Monoclinic CuAg3Zn2Ge2Se8 from first principles

This crystal was modelled from Ag2ZnGeTe4 (I-42m; itself a constructed crystal) by replacing Te by Se, then replacing 25% of the Ag by Cu in an ordered pattern.

Method
r2SCAN: meta-GGA DFT (VASP), gave the structure
HSE06: hybrid DFT (VASP), at the r2SCAN geometry
PBEsol: plane-wave DFT (VASP), relaxed for itself

Computing times, on virtual CPUs of a shared AMD EPYC server
Method | k-points | One run
r2SCAN (VASP) | 4×4×3 | not given
r2SCAN (GPAW) | 4×4×3 | 45 min on 8 CPUs
PBEsol (VASP) | 4×4×3 | not given
HSE06 (VASP) | 2×2×2 | not given
PBE0 (VASP) | 2×2×2 | not given
One run is the wall time to compute the 16-atom cell from scratch, at fixed geometry with those k-points, plus any analysis of its bands, orbitals and charges, which differs between methods.

Structure
The crystal is monoclinic (C2). Its primitive cell in fractional coordinates:
a, b, c = 7.228, 7.228, 7.998 Å; α, β, γ = 90.02°, 90.02°, 112.87°
Zn 0 0.0005 0.0046
Zn 0.4995 0.5 0.4954
Ge 0.5023 0.5017 0.0041
Ge 0.9983 0.9977 0.4959
Cu 0.0019 0.4981 0.25
Ag 0.4996 0.0004 0.75
Ag 0.0063 0.4937 0.75
Ag 0.4924 0.0076 0.25
Se 0.6391 0.3942 0.2431
Se 0.1109 0.888 0.7431
Se 0.1388 0.3767 0.0171
Se 0.6413 0.8715 0.4972
Se 0.612 0.3891 0.7569
Se 0.1058 0.8609 0.2569
Se 0.6285 0.8587 0.0028
Se 0.1233 0.3612 0.4829

Stability
At 0 K, the machine-learned potential PET-OMat-S finds no imaginary vibration at the zone centre. Its r2SCAN energy of mixing from Ag2ZnGeSe4 and Cu2ZnGeSe4 in the I-42m structure is +9 meV/atom.

Properties
Property | Method and value
Band gap (eV) | r2SCAN gives 0.08, HSE06 gives 0.77, PBEsol gives 0.00
Formation energy (eV/atom) | r2SCAN gives −0.376, PBEsol gives −0.273
Volume per atom (Å³) | r2SCAN gives 24.06, PBEsol gives 23.56

The r2SCAN gap is so narrow that the bands may be crossed or inverted. PBE0 typically makes a semiconductor's gap 0.5 eV too wide. The hybrid PBE0 in the program VASP disagrees on the band gap, giving 1.43 eV.